Relaxed point defects in Ba2MgBiO6 (Fm-3m)

Each is one defect in a periodic cell, named by the atoms that it adds and removes. Nearby atoms may have rearranged, and its site needn't be the most stable one. Unless it was free, the lattice is the bulk crystal's, which may come from another functional.

One O vacancy (Ba12Bi6Mg6O35, net moment 3.8 μB), relaxed in r2SCAN+rVV10:
59
Lattice="8.3099 4.155 -4.155 4.155 -8.3099 -4.155 -8.3099 4.155 -4.155" pbc="T T T"
O 4.353 0.003 -10.441
Ba 2.045 2.101 -10.364
O 2.087 -0.051 -8.357
O -0.134 -2.137 -8.319
O 4.164 -2.066 -8.317
O 8.302 -2.077 -8.325
Bi -0.003 -0.026 -8.32
Mg 4.167 0.003 -8.314
O 6.22 0.018 -8.259
O -2.08 0.061 -8.302
O 0.015 2.075 -8.317
O 4.16 2.083 -8.311
O 2.065 4.104 -8.327
Mg 0.012 4.159 -8.313
O 0.198 6.286 -8.313
O -0.141 -4.157 -6.299
Ba -2.047 2.072 -6.252
Ba 2.081 2.065 -6.251
Ba 6.2 2.054 -6.256
O 4.165 -4.153 -6.227
O 8.313 -4.161 -6.24
Ba 2.108 -2.058 -6.227
Ba 6.236 -2.059 -6.22
Ba -2.085 -1.99 -6.153
O -4.156 0.012 -6.239
O 0.007 -0.007 -6.238
O 4.17 0.007 -6.23
O 8.314 0.001 -6.238
O -4.289 4.164 -6.173
O 0.009 4.162 -6.244
O 4.147 4.17 -6.233
Ba -2.074 6.222 -6.222
Ba 2.072 6.162 -6.162
O 4.365 -6.277 -4.159
Bi -0.013 -4.156 -4.186
O 2.08 -4.192 -4.209
Mg 4.173 -4.155 -4.164
O -0.001 -2.071 -4.167
Bi -4.168 0.031 -4.154
Mg 0.018 0.009 -4.155
O 2.075 -0.008 -4.216
O -4.296 2.144 -4.153
O 0.01 2.072 -4.157
Mg -3.969 4.158 -4.158
O -2.042 4.157 -4.157
Bi 0.018 4.157 -4.157
O 2.098 4.156 -4.156
Mg 4.153 4.16 -4.16
O 6.19 4.165 -4.165
Bi 8.189 4.161 -4.161
O 4.162 -2.072 -4.147
Bi 4.152 0.01 -4.129
O 6.242 0.047 -4.104
O -2.075 0.054 -4.118
O 4.158 2.085 -4.149
Ba 2.07 -2.157 -2.165
Ba 2.077 2.155 -2.155
Ba -2.083 2.096 -2.096
O 0.21 0.004 -2.033
